Relaxed surfaces of PtZn2Ta4 (P6222)

Miller indices refer to the conventional cell with roughly a = 5.1 Å, c = 15.3 Å. A slab's termination, or an adsorbate's site, needn't be the most stable one. Unless it was free, the lattice is the bulk crystal's, which may come from another functional.

A (10-10) slab (9 Pt, 36 Ta and 18 Zn atoms), relaxed in r2SCAN with the first 21 atoms held:
63
Lattice="5.0617 0 0 0 15.3173 0 0 0 26.5975" pbc="T T F"
Ta 0 2.553 11.834
Ta 0.007 7.659 11.846
Ta 5.055 12.764 11.846
Pt 1.265 0 12.572
Zn 3.796 0.004 12.572
Zn 1.265 5.102 12.572
Pt 3.796 5.106 12.572
Zn 1.265 10.215 12.572
Zn 3.796 10.208 12.572
Ta 2.531 2.553 13.311
Ta 2.524 7.659 13.299
Ta 2.538 12.764 13.299
Ta 0 1.325 14.764
Ta 0 3.781 14.764
Zn 2.531 5.109 14.764
Ta 0 6.431 14.764
Ta 0 8.886 14.764
Pt 2.531 10.212 14.764
Ta 0 11.537 14.764
Ta 0 13.992 14.764
Zn 2.531 15.314 14.764
Ta 2.531 2.553 7.802
Ta 2.488 7.542 7.802
Ta 2.574 12.881 7.802
Zn 1.045 0.006 8.04
Zn 4.017 5.1 8.04
Zn 1.269 10.233 8.032
Zn 3.792 10.19 8.032
Pt 3.593 0.042 8.17
Pt 1.469 5.064 8.17
Ta 0 2.553 8.98
Ta 5.032 7.7 9.008
Ta 0.03 12.723 9.008
Ta 2.519 8.891 10.308
Pt 0 10.212 10.34
Ta 2.543 11.532 10.308
Ta 2.41 1.327 10.37
Ta 2.652 3.779 10.37
Zn 0.084 5.116 10.361
Ta 2.625 6.427 10.381
Ta 2.437 13.996 10.381
Zn 4.978 15.307 10.361
Ta 2.531 2.553 16.221
Ta 2.534 7.668 16.244
Ta 2.528 12.755 16.244
Zn 3.844 5.133 16.922
Zn 1.25 10.218 16.928
Zn 3.811 10.205 16.928
Zn 1.218 15.29 16.922
Pt 1.27 5.107 16.985
Pt 3.792 15.316 16.985
Ta 0 2.553 17.802
Ta 5.042 7.709 17.795
Ta 0.02 12.714 17.795
Ta 2.469 1.298 18.96
Ta 2.593 3.807 18.96
Ta 2.591 6.409 19.011
Ta 2.515 8.908 18.977
Ta 2.546 11.515 18.977
Ta 2.471 14.014 19.011
Pt 0 10.212 19.187
Zn 5.059 5.117 19.291
Zn 0.003 15.306 19.291

A (0001) slab (6 Pt, 24 Ta and 12 Zn atoms), relaxed in r2SCAN:
42
Lattice="5.0617 0 0 0 8.7671 0 0 0 30.2246" pbc="T T F"
Zn 1.24 6.639 7.735
Pt 5.028 4.307 7.795
Zn 3.796 6.682 7.782
Ta 0.08 0.319 8.722
Ta 2.494 4.182 8.68
Ta 0.001 2.896 10.02
Ta 2.562 1.44 10.112
Ta 2.476 7.343 10.103
Ta 0.029 5.802 10.161
Ta 2.528 4.391 11.173
Ta 0.02 8.728 11.156
Pt 1.287 2.172 12.547
Zn 3.817 2.175 12.588
Zn 0.012 4.353 12.588
Zn 1.28 6.556 12.615
Pt 3.808 6.554 12.551
Zn 2.548 8.75 12.599
Ta 2.543 4.368 13.873
Ta 0.016 8.749 13.865
Ta 2.531 1.442 15.111
Ta 0.003 2.921 15.103
Ta 0 5.825 15.114
Ta 2.528 7.305 15.121
Ta 2.515 4.365 16.359
Ta 5.05 8.752 16.352
Zn 1.251 2.173 17.609
Zn 5.045 4.367 17.626
Zn 3.775 6.558 17.637
Zn 2.519 8.736 17.637
Pt 3.785 2.17 17.674
Pt 1.244 6.556 17.677
Ta 0.002 0.008 19.051
Ta 2.511 4.344 19.068
Ta 2.502 1.419 20.064
Ta 0.054 2.959 20.122
Ta 5.031 5.823 20.112
Ta 2.53 7.28 20.205
Ta 2.451 4.703 21.502
Ta 0.036 8.565 21.544
Zn 3.796 2.298 22.443
Pt 2.565 8.691 22.429
Zn 1.29 2.255 22.49

A (10-11) slab (9 Pt, 36 Ta and 18 Zn atoms), relaxed in r2SCAN with the first 26 atoms held:
63
Lattice="5.0617 0 0 2.5309 15.9322 0 0 0 27.2092" pbc="T T F"
Ta 2.531 14.794 11.33
Ta 2.524 5.354 11.664
Zn 3.796 8.005 11.667
Zn 6.327 8.012 11.669
Ta 5.055 10.663 11.672
Ta 5.062 1.222 12.006
Zn 2.531 2.5 12.372
Ta 5.062 3.771 12.735
Ta 2.538 10.263 13.069
Zn 3.796 12.92 13.074
Pt 6.327 12.917 13.073
Ta 5.062 15.575 13.065
Ta 5.062 6.131 13.411
Pt 2.531 7.405 13.775
Ta 5.062 8.679 14.14
Pt 1.265 1.893 14.478
Zn 3.796 1.89 14.477
Ta 2.538 4.548 14.482
Ta 2.531 15.168 14.486
Ta 5.062 11.04 14.816
Zn 2.531 12.31 15.179
Ta 5.062 13.588 15.545
Ta 5.055 4.148 15.879
Zn 1.265 6.799 15.882
Zn 3.796 6.806 15.884
Ta 2.524 9.456 15.886
Zn 3.813 9.409 7.36
Zn 6.373 9.396 7.359
Ta 5.068 6.581 7.809
Zn 5.143 3.589 7.939
Ta 2.583 11.947 7.861
Ta 2.629 2.06 8.125
Ta 2.545 4.808 8.533
Zn 6.134 14.235 8.704
Pt 3.615 14.205 8.823
Ta 5.172 0.78 9.004
Ta 5.109 11.405 8.962
Ta 2.551 7.206 9.184
Pt 5.082 8.575 9.461
Ta 2.545 9.848 9.891
Pt 3.832 3.086 10.249
Zn 1.27 3.089 10.286
Ta 5.076 5.631 10.258
Ta 2.543 0.473 10.357
Ta 2.48 12.229 10.608
Zn 5.034 13.521 10.926
Ta 2.479 0.032 16.2
Zn 5.04 1.301 16.585
Ta 2.507 2.567 17.039
Zn 6.299 11.69 17.231
Ta 2.529 14.327 17.212
Pt 3.812 11.665 17.291
Ta 2.519 4.974 17.539
Ta 5.082 9.032 17.462
Pt 5.063 6.076 18.058
Ta 2.55 7.569 18.201
Ta 5.038 3.377 18.442
Ta 5.087 13.971 18.538
Pt 3.715 0.44 18.616
Zn 1.179 0.645 18.768
Ta 2.508 10.013 18.944
Ta 2.561 12.701 19.42
Zn 5.137 11.27 19.562

A (10-12) slab (9 Pt, 36 Ta and 18 Zn atoms), relaxed in r2SCAN with the first 21 atoms held:
63
Lattice="5.0617 0 0 0 17.6488 0 0 0 25.7053" pbc="T T F"
Ta 0 1.226 11.303
Zn 1.265 5.599 11.281
Zn 3.796 5.593 11.277
Ta 2.531 9.966 11.254
Ta 5.055 8.173 11.916
Zn 0 11.113 11.911
Ta 0 14.054 11.92
Ta 0 3.357 12.523
Pt 1.265 16.636 12.547
Zn 3.796 16.633 12.545
Ta 2.531 12.266 12.571
Ta 2.538 1.564 13.184
Pt 2.531 4.507 13.181
Ta 2.538 7.451 13.177
Ta 0 5.658 13.839
Pt 1.265 10.027 13.815
Zn 3.796 10.031 13.817
Ta 2.531 14.397 13.791
Ta 5.055 0.842 14.446
Ta 0 12.61 14.442
Zn 0 15.551 14.451
Zn 1.309 8.131 7.56
Zn 3.811 8.146 7.562
Ta 0.015 11.63 7.65
Ta 2.586 3.19 7.849
Zn 2.483 13.324 7.869
Ta 2.549 10.463 8.363
Ta 2.664 16.212 8.397
Zn 1.17 1.084 8.683
Ta 5.036 14.297 8.722
Pt 3.755 1.144 8.76
Ta 2.553 5.491 8.78
Pt 0.02 6.647 9.227
Ta 0.044 3.82 9.351
Ta 0.046 9.676 9.507
Ta 2.553 7.797 10.015
Pt 3.777 12.288 10.011
Ta 0.008 16.46 9.969
Zn 1.269 12.267 10.059
Ta 2.545 14.79 10.635
Zn 2.523 0.103 10.685
Ta 2.51 3.024 10.688
Ta 0.051 7.816 15.035
Zn 1.265 3.356 15.079
Zn 3.797 3.367 15.085
Ta 2.489 16.832 15.098
Ta 2.533 5.939 15.651
Zn 2.561 8.905 15.687
Ta 2.497 11.869 15.69
Zn 1.189 14.474 16.362
Ta 2.548 1.305 16.529
Ta 0.022 10.067 16.453
Pt 3.722 14.517 16.45
Ta 5.055 5.231 16.803
Ta 0.052 17.188 16.862
Pt 0.011 2.415 17.129
Ta 2.52 3.882 17.509
Pt 3.891 7.612 17.474
Ta 4.817 12.346 17.491
Zn 1.351 7.724 17.67
Ta 2.589 16.431 17.834
Ta 2.591 10.442 17.941
Zn 2.343 13.137 18.297

A (20-23) slab (18 Pt, 72 Ta and 36 Zn atoms), relaxed in r2SCAN:
126
Lattice="5.0617 0 0 2.5309 33.3379 0 0 0 26.0158" pbc="T T F"
Ta 2.54 1.306 7.693
Zn 5.102 2.829 7.69
Ta 5.091 12.412 7.685
Ta 5.056 5.838 7.837
Zn 3.802 8.945 7.761
Zn 1.299 8.951 7.76
Zn 2.493 14.109 7.756
Ta 2.496 23.619 7.822
Ta 2.547 17.028 7.919
Ta 5.034 27.906 7.908
Zn 6.215 30.725 7.885
Zn 6.423 19.785 7.972
Pt 5.043 25.153 8.025
Pt 3.684 30.921 8.071
Pt 3.902 19.941 8.161
Ta 2.504 3.973 8.419
Ta 2.555 33.303 8.436
Ta 2.551 11.302 8.514
Ta 5.078 15.221 8.501
Ta 5.047 22.336 8.615
Ta 2.507 26.196 8.626
Ta 2.549 6.31 9.266
Ta 5.075 17.574 9.375
Ta 2.502 28.586 9.364
Pt 5.08 7.686 9.635
Ta 5.1 10.652 9.714
Ta 5.046 32.78 9.718
Ta 2.524 21.737 9.836
Pt 3.801 2.074 9.934
Zn 1.235 2.06 9.986
Zn 1.277 13.289 10.023
Pt 3.785 13.312 9.972
Zn 2.57 18.795 10.031
Zn 5.021 29.814 9.963
Ta 5.077 4.639 10.176
Zn 3.798 24.322 10.186
Zn 6.311 24.324 10.194
Ta 2.546 8.894 10.295
Ta 2.519 15.865 10.278
Ta 5.047 26.919 10.378
Ta 2.45 31.045 10.507
Ta 5.153 19.991 10.601
Ta 2.547 11.102 11.496
Ta 7.574 33.312 11.503
Ta 2.543 4.173 11.551
Zn 1.258 6.823 11.749
Zn 3.827 6.823 11.747
Ta 5.063 15.321 11.677
Ta 5.066 22.211 11.697
Ta 2.54 26.406 11.741
Zn 2.515 1.228 11.986
Zn 5.069 12.368 11.993
Zn 3.815 17.91 12.004
Pt 6.336 17.888 12
Zn 3.772 29.017 11.992
Pt 6.313 28.985 11.981
Ta 5.062 9.445 12.233
Pt 2.538 23.43 12.225
Ta 5.039 31.649 12.307
Ta 2.556 20.551 12.435
Ta 5.022 2.44 12.496
Ta 2.566 13.57 12.517
Ta 5.067 24.634 12.702
Ta 5.067 4.75 13.314
Ta 2.566 15.814 13.499
Ta 5.022 26.944 13.52
Ta 2.556 8.833 13.58
Ta 2.508 31.072 13.709
Pt 2.538 5.954 13.791
Ta 5.062 19.938 13.783
Pt 1.251 0.399 14.035
Zn 3.772 0.367 14.023
Pt 1.274 11.496 14.016
Zn 3.815 11.474 14.012
Zn 5.069 17.015 14.023
Zn 2.515 28.156 14.03
Ta 2.54 2.978 14.274
Ta 5.066 7.172 14.319
Ta 5.063 14.063 14.339
Zn 3.827 22.561 14.269
Zn 6.32 22.561 14.266
Ta 2.547 18.282 14.52
Ta 2.543 25.211 14.465
Ta 5.044 29.409 14.513
Ta 5.153 9.393 15.414
Ta 4.981 31.677 15.508
Ta 5.047 2.464 15.638
Ta 2.519 13.518 15.738
Ta 2.546 20.49 15.721
Zn 1.25 5.06 15.822
Zn 3.798 5.062 15.83
Ta 5.077 24.745 15.84
Zn 2.57 10.589 15.985
Zn 1.277 16.095 15.993
Pt 3.785 16.072 16.043
Zn 6.297 27.324 16.03
Pt 3.801 27.31 16.082
Zn 7.552 32.908 16.053
Ta 2.524 7.647 16.18
Ta 5.1 18.732 16.302
Ta 2.515 29.941 16.298
Pt 5.08 21.698 16.381
Ta 5.075 11.81 16.64
Ta 2.502 0.798 16.652
Ta 2.549 23.073 16.75
Ta 2.507 3.188 17.39
Ta 5.047 7.048 17.401
Ta 5.078 14.163 17.514
Ta 2.551 18.082 17.502
Ta 2.504 25.411 17.597
Ta 5.086 29.419 17.58
Pt 3.902 9.443 17.855
Pt 6.215 31.801 17.945
Pt 5.043 4.231 17.991
Zn 1.362 9.599 18.044
Ta 5.034 1.477 18.108
Ta 2.547 12.356 18.097
Zn 3.684 31.997 18.13
Ta 2.496 5.765 18.194
Ta 5.056 23.546 18.179
Zn 2.493 15.275 18.26
Ta 5.091 16.972 18.33
Zn 3.802 20.439 18.255
Zn 6.36 20.433 18.256
Zn 5.102 26.555 18.326
Ta 2.54 28.078 18.322

A (11-23) slab (15 Pt, 60 Ta and 30 Zn atoms), relaxed in r2SCAN with the first 30 atoms held:
105
Lattice="8.7671 0 0 4.3836 17.0958 0 0 0 26.2362" pbc="T T F"
Ta 8.767 1.139 11.397
Ta 4.384 6.838 11.397
Ta 8.767 12.536 11.397
Zn 4.384 2.323 11.983
Zn 8.767 8.028 11.987
Pt 4.384 13.724 11.985
Ta 8.767 3.514 12.574
Ta 4.384 9.213 12.574
Ta 8.767 14.911 12.574
Pt 2.192 1.765 13.119
Zn 6.575 1.768 13.121
Ta 2.93 4.614 13.119
Ta 5.837 4.614 13.119
Pt 2.192 7.463 13.119
Zn 6.575 7.46 13.117
Ta 7.302 10.309 13.125
Ta 10.232 10.316 13.113
Zn 6.575 13.159 13.117
Zn 10.959 13.165 13.121
Ta 5.849 16.008 13.125
Ta 11.685 16.014 13.113
Ta 4.384 0.015 13.664
Ta 8.767 5.714 13.664
Ta 4.384 11.412 13.664
Zn 8.767 1.199 14.251
Zn 4.384 6.904 14.254
Pt 8.767 12.6 14.253
Ta 4.384 2.39 14.841
Ta 8.767 8.089 14.841
Ta 4.384 13.787 14.841
Zn 8.759 10.602 7.52
Pt 4.389 16.547 7.66
Ta 8.789 5.594 8.25
Ta 4.289 11.293 8.258
Zn 6.482 4.047 8.442
Ta 8.767 17.012 8.365
Zn 6.599 9.763 8.468
Zn 6.518 15.345 8.464
Zn 11.007 15.356 8.452
Pt 2.264 4.224 8.629
Pt 10.902 9.784 8.581
Ta 1.59 1.191 8.731
Ta 7.151 1.157 8.743
Ta 7.23 12.558 8.739
Ta 10.282 12.58 8.735
Ta 2.862 6.916 8.779
Ta 5.949 6.785 8.856
Ta 4.373 13.571 9.144
Ta 4.363 2.251 9.161
Ta 8.832 7.892 9.16
Pt 8.761 14.683 9.534
Zn 8.789 3.33 9.634
Zn 4.38 9.056 9.657
Ta 4.401 4.633 10.267
Ta 8.755 10.314 10.292
Ta 4.371 16.008 10.274
Pt 6.588 2.941 10.839
Ta 7.338 5.67 10.831
Pt 6.577 8.631 10.817
Ta 5.857 11.421 10.834
Ta 5.845 0.024 10.874
Ta 2.892 0.086 10.868
Zn 2.194 2.944 10.876
Ta 10.248 5.79 10.873
Zn 10.97 8.649 10.883
Ta 11.676 11.475 10.877
Zn 6.583 14.347 10.873
Zn 10.943 14.34 10.87
Zn 2.206 0.576 15.355
Pt 6.577 0.597 15.424
Ta 1.483 3.426 15.356
Ta 7.338 3.561 15.402
Zn 2.191 6.276 15.36
Pt 6.58 6.29 15.411
Ta 2.87 9.126 15.391
Ta 5.848 9.2 15.384
Zn 6.554 11.978 15.364
Zn 10.977 11.974 15.356
Ta 7.286 14.844 15.362
Ta 10.241 14.899 15.411
Ta 4.378 16.008 15.94
Ta 4.407 4.598 15.971
Ta 8.766 10.302 15.976
Zn 4.381 0.178 16.589
Zn 8.786 5.894 16.608
Pt 4.378 11.649 16.73
Ta 8.832 1.328 17.075
Ta 4.329 6.993 17.083
Ta 8.763 12.758 17.062
Ta 5.958 2.444 17.387
Ta 7.19 8.094 17.421
Ta 10.271 8.076 17.422
Ta 2.861 2.319 17.459
Ta 5.91 13.724 17.513
Ta 11.611 13.736 17.507
Pt 2.275 5 17.607
Zn 6.724 10.888 17.737
Zn 10.822 10.883 17.714
Pt 6.515 16.537 17.655
Zn 6.468 5.188 17.809
Zn 10.989 16.553 17.767
Ta 4.416 9.358 17.874
Ta 8.779 3.632 17.97
Ta 8.676 15.029 17.962
Zn 4.377 15.699 18.71

A (20-21) slab (15 Pt, 60 Ta and 30 Zn atoms), relaxed in r2SCAN:
105
Lattice="5.0617 0 0 2.5309 30.9466 0 0 0 25.7405" pbc="T T F"
Zn 3.841 4.839 7.733
Ta 2.493 7.334 7.78
Pt 1.298 4.974 7.874
Zn 2.645 19.939 7.851
Ta 5.17 18.522 8.213
Ta 5.09 21.249 8.228
Ta 5.064 2.268 8.313
Zn 1.24 9.914 8.4
Zn 3.763 9.898 8.388
Ta 5.136 23.752 8.545
Pt 2.584 25.119 8.45
Ta 2.537 12.593 8.572
Ta 5.105 26.396 8.785
Zn 2.555 30.363 8.809
Ta 4.992 7.241 9.016
Ta 5.112 28.918 9.015
Zn 6.071 15 9.128
Ta 2.634 17.432 9.241
Ta 2.585 0.652 9.284
Pt 3.563 14.933 9.254
Ta 2.611 22.469 9.578
Ta 2.48 3.11 9.666
Ta 5.056 12.204 9.747
Zn 5.022 4.477 9.989
Ta 2.555 27.481 10.074
Ta 2.529 5.755 10.232
Zn 3.807 19.899 10.224
Pt 6.383 19.909 10.171
Ta 2.491 8.233 10.427
Ta 5.071 17.361 10.645
Pt 5.03 9.516 10.669
Zn 3.834 24.874 10.695
Zn 6.397 24.891 10.697
Ta 5.059 1.645 10.871
Ta 2.509 10.849 10.859
Ta 5.114 22.304 11.148
Pt 3.82 29.948 11.135
Zn 6.387 29.964 11.193
Ta 2.394 13.283 11.282
Zn 4.943 14.577 11.429
Ta 5.116 27.326 11.624
Ta 2.394 15.899 11.662
Ta 5.045 6.736 11.791
Pt 3.742 4.045 12.109
Zn 1.218 4.071 12.113
Ta 2.551 18.308 12.223
Ta 2.547 1.433 12.312
Zn 5.094 19.637 12.391
Ta 5.022 11.856 12.531
Ta 2.564 20.932 12.54
Ta 2.583 23.354 12.738
Zn 1.233 9.19 12.873
Zn 3.764 9.164 12.867
Pt 5.116 24.65 12.87
Ta 2.583 25.947 13.002
Ta 2.492 6.498 13.209
Ta 2.564 28.369 13.2
Zn 5.094 29.664 13.349
Ta 5.078 16.921 13.428
Ta 0.02 0.047 13.518
Pt 1.212 14.309 13.632
Zn 3.748 14.283 13.628
Ta 2.514 11.618 13.95
Ta 4.925 2.456 14.078
Ta 5.116 21.975 14.116
Zn 2.412 3.778 14.312
Ta 4.925 5.071 14.459
Zn 6.387 19.337 14.548
Pt 3.82 19.353 14.605
Ta 5.114 26.997 14.592
Ta 5.039 7.506 14.881
Ta 2.529 16.709 14.87
Zn 3.834 24.427 15.045
Zn 6.397 24.41 15.043
Ta 2.54 0.993 15.095
Pt 2.499 8.839 15.071
Ta 5.022 10.121 15.314
Ta 5.06 12.599 15.508
Zn 3.807 29.402 15.516
Pt 6.383 29.392 15.57
Ta 2.555 21.82 15.667
Zn 2.491 13.878 15.752
Ta 2.525 6.15 15.994
Ta 5.011 15.244 16.075
Ta 2.611 26.832 16.162
Ta 0.103 0.922 16.499
Pt 1.032 3.421 16.486
Ta 5.116 17.702 16.457
Zn 3.54 3.354 16.612
Ta 2.462 11.113 16.724
Ta 5.112 20.383 16.725
Zn 2.555 18.938 16.931
Ta 5.105 22.905 16.956
Ta 5.068 5.762 17.168
Ta 5.136 25.549 17.196
Zn 3.771 8.44 17.34
Pt 2.584 24.182 17.29
Zn 1.232 8.456 17.352
Ta 2.533 16.087 17.428
Ta 5.09 28.052 17.512
Ta 5.17 30.779 17.527
Pt 3.829 13.38 17.867
Zn 2.645 29.362 17.89
Ta 5.024 11.02 17.96
Zn 1.31 13.515 18.008

A (10-13) slab (12 Pt, 48 Ta and 24 Zn atoms), relaxed in r2SCAN with the first 30 atoms held:
84
Lattice="5.0617 0 0 2.5309 20.1881 0 0 0 28.2061" pbc="T T F"
Ta 5.055 5.875 11.89
Ta 2.531 12.612 11.881
Ta 5.069 19.334 11.89
Pt 2.531 2.037 12.441
Zn 5.062 8.763 12.439
Zn 2.531 15.498 12.444
Ta 2.538 4.928 12.993
Ta 5.062 11.65 13.002
Ta 2.524 18.387 12.993
Ta 5.062 3.042 13.305
Ta 2.531 9.772 13.305
Ta 5.062 16.501 13.305
Zn 1.265 0.606 14.102
Zn 3.796 0.612 14.107
Pt 1.265 7.338 14.104
Zn 3.796 7.341 14.107
Zn 3.796 14.065 14.102
Pt 6.327 14.068 14.104
Ta 5.062 4.905 14.904
Ta 2.531 11.635 14.904
Ta 5.062 18.364 14.904
Ta 2.524 3.019 15.216
Ta 5.062 9.756 15.207
Ta 2.538 16.478 15.216
Zn 2.531 5.908 15.765
Zn 5.062 12.643 15.77
Pt 2.531 19.369 15.767
Ta 5.069 2.073 16.319
Ta 2.531 8.794 16.328
Ta 5.055 15.531 16.319
Zn 3.598 13.512 7.486
Zn 1.274 6.56 7.582
Zn 3.804 6.58 7.581
Pt 6.129 13.413 7.628
Ta 5.034 10.112 8.331
Ta 2.516 3.588 8.362
Ta 2.622 16.901 8.392
Ta 5.065 1.996 8.84
Ta 2.516 8.686 8.807
Zn 2.444 11.502 8.83
Ta 5.119 15.509 8.767
Pt 5.061 4.76 8.895
Zn 5.185 18.446 8.895
Ta 2.536 1.109 9.757
Ta 5.082 7.794 9.784
Ta 4.958 12.529 9.836
Ta 2.499 14.534 9.8
Ta 2.622 19.321 9.848
Ta 2.543 5.816 9.899
Zn 1.256 3.52 10.822
Zn 3.81 3.513 10.819
Zn 6.311 10.244 10.816
Pt 3.759 10.257 10.786
Pt 3.83 16.994 10.781
Zn 6.338 16.992 10.832
Ta 5.074 0.995 11.548
Ta 2.525 7.704 11.594
Ta 5.063 14.419 11.557
Ta 5.061 6.97 16.649
Ta 2.533 13.734 16.645
Ta 2.543 0.223 16.659
Zn 1.269 4.418 17.38
Pt 3.824 4.411 17.432
Pt 3.75 11.194 17.427
Zn 6.305 11.19 17.383
Zn 3.795 17.871 17.384
Zn 6.33 17.867 17.375
Ta 4.961 8.891 18.322
Ta 5.071 0.116 18.444
Ta 2.612 2.083 18.363
Ta 2.495 6.874 18.404
Ta 2.551 15.543 18.438
Ta 5.084 13.701 18.515
Pt 5.076 16.534 19.19
Zn 5.182 2.979 19.313
Zn 2.457 9.899 19.331
Ta 2.514 12.727 19.399
Ta 5.066 19.367 19.363
Ta 5.122 5.932 19.454
Ta 2.627 4.503 19.806
Ta 5.04 11.141 19.846
Ta 2.503 17.888 19.823
Pt 1.054 8.064 20.568
Zn 3.589 7.949 20.705

A (11-20) slab (15 Pt, 60 Ta and 30 Zn atoms), relaxed in r2SCAN:
105
Lattice="8.7671 0 0 0 15.3173 0 0 0 27.5543" pbc="T T F"
Zn 2.04 5.143 7.348
Zn 2.19 15.301 7.539
Pt 1.932 10.261 7.553
Zn 4.397 5.127 8.502
Zn 4.356 10.218 8.53
Pt 4.436 15.291 8.715
Ta 0.09 1.344 8.837
Ta 2.875 2.601 8.841
Ta 0.024 3.791 8.778
Ta 0.035 6.396 8.824
Ta 2.907 7.725 8.847
Ta 2.858 12.665 8.824
Ta 0.057 14.002 8.793
Ta 5.767 2.43 8.881
Ta 0.075 8.872 8.901
Ta 0.001 11.555 8.905
Ta 5.809 12.786 8.927
Ta 5.832 7.75 8.969
Zn 6.557 5.084 9.763
Pt 6.554 10.242 9.758
Pt 2.221 5.096 9.942
Zn 6.624 15.313 9.911
Zn 2.256 15.285 10.041
Zn 2.22 10.22 10.067
Ta 7.265 2.577 11.211
Ta 4.419 3.79 11.16
Zn 0.007 5.069 11.249
Ta 4.408 6.43 11.178
Ta 7.299 7.597 11.248
Ta 1.466 7.692 11.248
Ta 4.375 8.888 11.226
Ta 4.375 11.532 11.209
Pt 0.01 0.001 11.259
Ta 4.412 1.333 11.266
Ta 1.493 2.504 11.263
Zn 8.724 10.215 11.303
Ta 1.499 12.767 11.255
Ta 7.296 12.805 11.265
Ta 4.429 13.982 11.274
Zn 6.598 0.023 12.503
Zn 2.219 5.112 12.464
Pt 6.561 5.11 12.462
Zn 6.558 10.205 12.461
Zn 2.215 15.303 12.527
Pt 2.192 10.198 12.564
Ta 8.76 6.426 13.744
Pt 4.416 0 13.777
Ta 0.03 1.337 13.77
Ta 2.939 2.55 13.764
Ta 5.838 2.541 13.775
Ta 0.001 3.793 13.762
Zn 4.402 5.091 13.763
Ta 2.938 7.659 13.777
Ta 5.817 7.659 13.777
Ta 8.76 8.891 13.81
Zn 4.402 10.226 13.792
Ta 0.001 11.525 13.792
Ta 2.939 12.768 13.791
Ta 5.838 12.777 13.779
Ta 0.03 13.981 13.784
Zn 2.215 0.014 15.027
Pt 2.192 5.119 14.99
Zn 6.558 5.112 15.093
Zn 2.219 10.206 15.09
Pt 6.561 10.207 15.092
Zn 6.598 15.294 15.051
Pt 0.01 -0.001 16.295
Ta 4.429 1.335 16.28
Ta 1.499 2.55 16.299
Ta 7.296 2.512 16.289
Ta 4.375 3.785 16.346
Zn 8.724 5.102 16.251
Ta 4.375 6.429 16.329
Ta 1.466 7.625 16.306
Ta 7.299 7.72 16.307
Zn 0.007 10.249 16.305
Ta 7.265 12.74 16.343
Ta 1.493 12.813 16.291
Ta 4.412 13.985 16.288
Ta 4.408 8.888 16.376
Ta 4.419 11.527 16.394
Zn 2.256 0.032 17.513
Zn 2.22 5.098 17.487
Zn 6.624 0.005 17.643
Pt 2.221 10.221 17.613
Pt 6.554 5.076 17.797
Zn 6.557 10.233 17.791
Ta 5.809 2.531 18.627
Ta 0.001 3.762 18.65
Ta 5.832 7.567 18.585
Ta 2.858 2.652 18.731
Ta 0.075 6.445 18.654
Ta 2.907 7.592 18.707
Ta 0.035 8.922 18.73
Ta 2.875 12.716 18.713
Ta 5.767 12.887 18.673
Ta 0.09 13.973 18.717
Pt 4.436 0.026 18.84
Ta 0.057 1.315 18.761
Ta 0.024 11.526 18.776
Zn 4.356 5.099 19.025
Zn 4.397 10.19 19.052
Zn 2.19 0.016 20.015
Pt 1.932 5.056 20.001
Zn 2.04 10.175 20.206

A (11-22) slab (15 Pt, 60 Ta and 30 Zn atoms), relaxed in r2SCAN with the first 39 atoms held:
105
Lattice="8.7671 0 0 0 16.132 0 0 0 26.9141" pbc="T T F"
Ta 0 2.001 11.44
Ta 4.384 10.16 11.47
Zn 6.575 14.143 11.454
Zn 2.192 14.15 11.456
Ta 1.465 11.328 11.849
Zn 4.384 3.256 11.854
Ta 7.302 11.324 11.862
Ta 4.384 12.491 12.241
Ta 0 4.518 12.271
Pt 2.192 8.505 12.256
Zn 6.575 8.501 12.255
Ta 2.93 5.684 12.657
Ta 5.837 5.684 12.657
Pt 0 13.75 12.657
Ta 0 6.849 13.042
Pt 2.192 2.863 13.057
Zn 6.575 2.866 13.058
Ta 4.384 15.008 13.072
Ta 1.465 0.039 13.464
Ta 7.302 0.044 13.451
Zn 4.384 8.111 13.459
Ta 4.384 1.207 13.843
Ta 0 9.366 13.873
Zn 2.192 13.349 13.857
Zn 6.575 13.356 13.859
Zn 0 2.462 14.257
Ta 2.918 10.529 14.265
Ta 5.849 10.534 14.252
Ta 0 11.697 14.644
Ta 4.384 3.724 14.674
Zn 2.192 7.707 14.658
Pt 6.575 7.711 14.659
Ta 1.453 4.89 15.06
Ta 7.314 4.89 15.06
Pt 4.384 12.956 15.06
Ta 4.384 6.055 15.445
Zn 2.192 2.072 15.461
Pt 6.575 2.069 15.46
Ta 0 14.214 15.475
Pt 1.96 10.055 7.531
Ta 0.06 5.948 7.664
Pt 8.756 15.921 7.987
Zn 6.489 4.466 8.121
Ta 2.872 7.351 8.079
Ta 5.889 7.262 8.183
Pt 2.269 4.634 8.273
Ta 0.071 8.307 8.374
Zn 4.358 9.793 8.501
Ta 4.403 0.338 8.616
Ta 7.144 1.637 8.807
Ta 1.598 1.664 8.788
Zn 6.616 14.81 8.931
Zn 2.139 14.87 8.964
Ta 4.355 2.767 9.072
Ta 0.028 10.847 9.21
Zn 0.022 3.912 9.379
Ta 2.863 12.058 9.523
Ta 5.89 12.028 9.607
Pt 6.554 9.377 9.652
Ta 4.391 5.283 9.841
Zn 2.219 9.323 9.93
Ta 8.759 13.224 9.877
Pt 4.375 14.302 10.082
Ta 7.319 6.369 10.23
Ta 1.457 6.509 10.268
Pt 6.588 3.688 10.635
Ta 4.363 7.65 10.597
Ta 8.747 15.775 10.641
Zn 2.189 3.698 10.674
Ta 5.841 0.8 11.076
Ta 2.893 0.865 11.062
Zn 8.717 8.868 11.09
Zn 0.003 7.337 15.846
Ta 2.907 15.351 15.841
Ta 5.852 15.403 15.88
Ta 8.764 0.439 16.212
Zn 2.178 12.507 16.247
Zn 6.601 12.501 16.235
Ta 4.431 8.553 16.299
Ta 1.464 9.779 16.632
Zn 4.379 1.794 16.706
Ta 7.256 9.674 16.654
Ta 0.037 2.948 17.044
Pt 2.237 6.914 17.071
Ta 4.407 10.931 17.074
Zn 6.56 6.838 17.185
Ta 5.854 4.124 17.252
Ta 2.885 4.109 17.356
Pt 0.009 12.368 17.645
Ta 0.056 5.347 17.713
Ta 4.386 13.516 17.816
Pt 2.136 1.18 17.855
Zn 6.61 1.257 17.947
Ta 1.533 14.531 18.127
Ta 7.223 14.55 18.115
Zn 4.411 6.371 18.4
Ta 4.309 15.897 18.391
Ta 8.747 7.813 18.611
Zn 2.362 11.73 18.734
Zn 6.456 11.787 18.719
Ta 2.825 8.873 18.781
Ta 5.842 9.023 18.776
Zn 8.751 0.53 19.006
Ta 0.054 10.235 19.082
Zn 2.02 6.089 19.549
